Relaxed structures: P4/nmm Ba2OTe(001) on Fm-3m YN(100)

4 cells of Ba2OTe(001) on 9 of YN(100), with [010] along [011]; the film is strained by +2.8% and +2.8% in the plane and −0.9% along its normal. The learned potential PET-MAD placed the film on the substrate, for up to three pairs of terminations. DFT then relaxed up to 6 Å on each side of the interface, with the rest of the substrate held and the rest of the film rigid, and the same atoms of each slab alone.

The interface (32 Ba, 90 N, 16 O, 16 Te and 90 Y atoms), relaxed in r2SCAN+rVV10:
244
Lattice="10.3662 0 0 0 10.3662 0 0 0 56" pbc="T T F"
Y 1.728 1.726 7.274
Y 5.183 1.726 7.274
Y 8.638 1.726 7.274
N 3.451 3.452 7.311
N 6.906 3.452 7.311
N 10.361 3.452 7.311
Y 1.728 5.181 7.274
Y 5.183 5.181 7.274
Y 8.638 5.181 7.274
N 3.451 6.907 7.311
N 6.906 6.907 7.311
N 10.361 6.907 7.311
Y 1.728 8.636 7.274
Y 5.183 8.636 7.274
Y 8.638 8.636 7.274
N 3.451 10.363 7.311
N 6.906 10.363 7.311
N 10.361 10.363 7.311
N 1.723 1.727 9.638
N 5.178 1.727 9.638
N 8.633 1.727 9.638
N 1.723 5.182 9.638
N 5.178 5.182 9.638
N 8.633 5.182 9.638
N 1.723 8.638 9.638
N 5.178 8.638 9.638
N 8.633 8.638 9.638
Y 0.003 0 9.656
Y 3.459 0 9.656
Y 6.914 0 9.656
Y 0.003 3.456 9.656
Y 3.459 3.456 9.656
Y 6.914 3.456 9.656
Y 0.003 6.911 9.656
Y 3.459 6.911 9.656
Y 6.914 6.911 9.656
N 0 0 12.109
N 3.455 0 12.109
N 6.911 0 12.109
Y 1.728 1.728 12.109
Y 5.183 1.728 12.109
Y 8.639 1.728 12.109
N 0 3.455 12.109
N 3.455 3.455 12.109
N 6.911 3.455 12.109
Y 1.728 5.183 12.109
Y 5.183 5.183 12.109
Y 8.639 5.183 12.109
N 0 6.911 12.109
N 3.455 6.911 12.109
N 6.911 6.911 12.109
Y 1.728 8.639 12.109
Y 5.183 8.639 12.109
Y 8.639 8.639 12.109
Y 0 0 14.552
Y 3.455 0 14.552
Y 6.911 0 14.552
N 1.728 1.728 14.552
N 5.183 1.728 14.552
N 8.639 1.728 14.552
Y 0 3.455 14.552
Y 3.455 3.455 14.552
Y 6.911 3.455 14.552
N 1.728 5.183 14.552
N 5.183 5.183 14.552
N 8.639 5.183 14.552
Y 0 6.911 14.552
Y 3.455 6.911 14.552
Y 6.911 6.911 14.552
N 1.728 8.639 14.552
N 5.183 8.639 14.552
N 8.639 8.639 14.552
N 0 0 16.995
N 3.455 0 16.995
N 6.911 0 16.995
Y 1.728 1.728 16.995
Y 5.183 1.728 16.995
Y 8.639 1.728 16.995
N 0 3.455 16.995
N 3.455 3.455 16.995
N 6.911 3.455 16.995
Y 1.728 5.183 16.995
Y 5.183 5.183 16.995
Y 8.639 5.183 16.995
N 0 6.911 16.995
N 3.455 6.911 16.995
N 6.911 6.911 16.995
Y 1.728 8.639 16.995
Y 5.183 8.639 16.995
Y 8.639 8.639 16.995
Y 0 0 19.439
Y 3.455 0 19.439
Y 6.911 0 19.439
N 1.728 1.728 19.439
N 5.183 1.728 19.439
N 8.639 1.728 19.439
Y 0 3.455 19.439
Y 3.455 3.455 19.439
Y 6.911 3.455 19.439
N 1.728 5.183 19.439
N 5.183 5.183 19.439
N 8.639 5.183 19.439
Y 0 6.911 19.439
Y 3.455 6.911 19.439
Y 6.911 6.911 19.439
N 1.728 8.639 19.439
N 5.183 8.639 19.439
N 8.639 8.639 19.439
N 0 0 21.882
N 3.455 0 21.882
N 6.911 0 21.882
Y 1.728 1.728 21.882
Y 5.183 1.728 21.882
Y 8.639 1.728 21.882
N 0 3.455 21.882
N 3.455 3.455 21.882
N 6.911 3.455 21.882
Y 1.728 5.183 21.882
Y 5.183 5.183 21.882
Y 8.639 5.183 21.882
N 0 6.911 21.882
N 3.455 6.911 21.882
N 6.911 6.911 21.882
Y 1.728 8.639 21.882
Y 5.183 8.639 21.882
Y 8.639 8.639 21.882
Y 0 0 24.325
Y 3.455 0 24.325
Y 6.911 0 24.325
N 1.728 1.728 24.325
N 5.183 1.728 24.325
N 8.639 1.728 24.325
Y 0 3.455 24.325
Y 3.455 3.455 24.325
Y 6.911 3.455 24.325
N 1.728 5.183 24.325
N 5.183 5.183 24.325
N 8.639 5.183 24.325
Y 0 6.911 24.325
Y 3.455 6.911 24.325
Y 6.911 6.911 24.325
N 1.728 8.639 24.325
N 5.183 8.639 24.325
N 8.639 8.639 24.325
Y 5.166 5.162 26.743
N 6.913 6.906 26.718
Y 5.166 8.652 26.718
Y 8.659 8.652 26.73
N 0.007 0.009 26.816
N 3.447 0.009 26.809
N 6.913 0.007 26.765
Y 5.163 1.734 26.788
Y 8.663 1.734 26.799
N 0.007 3.449 26.825
N 3.446 3.45 26.822
N 6.913 3.451 26.792
Y 1.725 5.159 26.809
Y 8.659 5.162 26.755
N 0.005 6.906 26.788
N 3.449 6.906 26.776
Y 1.725 8.655 26.786
Y 1.725 1.734 26.851
Y 6.905 6.923 28.985
N 5.206 8.619 29.008
N 8.607 8.619 29.032
N 5.21 1.713 29.142
Y 6.904 3.482 29.132
N 5.207 5.216 29.062
N 8.607 5.216 29.087
Y 3.497 6.926 29.1
Y 10.331 6.926 29.127
N 1.734 8.614 29.131
Y 6.904 10.324 29.075
N 8.607 1.714 29.172
N 1.733 5.213 29.198
Y 3.506 10.315 29.227
N 1.73 1.72 29.314
Y 3.499 3.486 29.295
Y 10.332 3.483 29.326
Y 10.327 10.317 29.258
Ba 1.864 1.423 32.423
Ba 7.058 1.425 32.409
Ba 1.863 6.581 32.409
Ba 7.06 6.575 32.422
Te 4.426 3.968 32.707
Te 9.675 3.973 32.721
Te 4.413 9.227 32.704
Te 9.689 9.22 32.699
O 7.059 1.416 34.797
O 1.866 6.58 34.804
O 7.057 6.583 34.766
O 1.865 1.42 34.87
Ba 4.435 1.41 35.66
Ba 9.667 1.394 35.669
Ba 1.861 3.99 35.675
Ba 7.059 3.973 35.673
Ba 4.448 6.58 35.661
Ba 9.654 6.596 35.669
Ba 1.878 9.188 35.655
Ba 7.042 9.204 35.657
O 4.462 3.993 36.524
O 9.645 3.993 36.524
O 4.462 9.177 36.524
O 9.645 9.177 36.524
Te 1.87 1.402 38.609
Te 7.053 1.402 38.609
Te 1.87 6.585 38.609
Te 7.053 6.585 38.609
Ba 4.461 3.994 38.949
Ba 9.644 3.994 38.949
Ba 4.461 9.177 38.949
Ba 9.644 9.177 38.949
Ba 1.869 1.402 42.269
Ba 7.053 1.402 42.269
Ba 1.869 6.585 42.269
Ba 7.053 6.585 42.269
Te 4.462 3.994 42.609
Te 9.645 3.994 42.609
Te 4.462 9.177 42.609
Te 9.645 9.177 42.609
O 1.869 1.401 44.694
O 7.053 1.401 44.694
O 1.869 6.584 44.694
O 7.053 6.584 44.694
Ba 4.446 1.401 45.542
Ba 9.629 1.401 45.542
Ba 1.859 3.991 45.536
Ba 7.042 3.991 45.536
Ba 4.446 6.584 45.542
Ba 9.629 6.584 45.542
Ba 1.859 9.174 45.536
Ba 7.042 9.174 45.536
O 4.468 3.999 46.407
O 9.651 3.999 46.407
O 4.468 9.182 46.407
O 9.651 9.182 46.407
Te 1.875 1.406 48.456
Te 7.058 1.406 48.456
Te 1.875 6.589 48.456
Te 7.058 6.589 48.456
Ba 4.467 3.998 48.775
Ba 9.65 3.998 48.775
Ba 4.467 9.181 48.775
Ba 9.65 9.181 48.775

The strained slab of P4/nmm Ba2OTe(001) alone (32 Ba, 16 O and 16 Te atoms), relaxed in r2SCAN+rVV10:
64
Lattice="10.3662 0 0 0 10.3662 0 0 0 30.24" pbc="T T F"
Ba 1.877 1.389 6.938
Ba 7.06 1.389 6.938
Ba 1.877 6.572 6.938
Ba 7.06 6.572 6.938
Te 4.467 3.98 7.253
Te 9.65 3.98 7.253
Te 4.467 9.164 7.253
Te 9.65 9.164 7.253
O 1.877 1.389 9.298
O 7.06 1.389 9.298
O 1.877 6.572 9.298
O 7.06 6.572 9.298
Ba 4.468 1.389 10.171
Ba 9.65 1.389 10.171
Ba 1.876 3.981 10.171
Ba 7.059 3.981 10.171
Ba 4.468 6.572 10.171
Ba 9.65 6.572 10.171
Ba 1.876 9.164 10.171
Ba 7.059 9.164 10.171
O 4.467 3.979 11.035
O 9.65 3.979 11.035
O 4.467 9.162 11.035
O 9.65 9.162 11.035
Te 1.876 1.388 13.12
Te 7.059 1.388 13.12
Te 1.876 6.571 13.12
Te 7.059 6.571 13.12
Ba 4.467 3.98 13.46
Ba 9.65 3.98 13.46
Ba 4.467 9.163 13.46
Ba 9.65 9.163 13.46
Ba 1.875 1.388 16.78
Ba 7.058 1.388 16.78
Ba 1.875 6.571 16.78
Ba 7.058 6.571 16.78
Te 4.467 3.979 17.119
Te 9.65 3.979 17.119
Te 4.467 9.162 17.119
Te 9.65 9.162 17.119
O 1.875 1.387 19.205
O 7.058 1.387 19.205
O 1.875 6.57 19.205
O 7.058 6.57 19.205
Ba 1.865 3.977 20.046
Ba 7.048 3.977 20.046
Ba 1.865 9.16 20.046
Ba 7.048 9.16 20.046
Ba 4.452 1.386 20.053
Ba 9.635 1.386 20.053
Ba 4.452 6.569 20.053
Ba 9.635 6.569 20.053
O 4.474 3.985 20.917
O 9.657 3.985 20.917
O 4.474 9.168 20.917
O 9.657 9.168 20.917
Te 1.881 1.392 22.967
Te 7.064 1.392 22.967
Te 1.881 6.575 22.967
Te 7.064 6.575 22.967
Ba 4.472 3.983 23.285
Ba 9.655 3.983 23.285
Ba 4.472 9.166 23.285
Ba 9.655 9.166 23.285
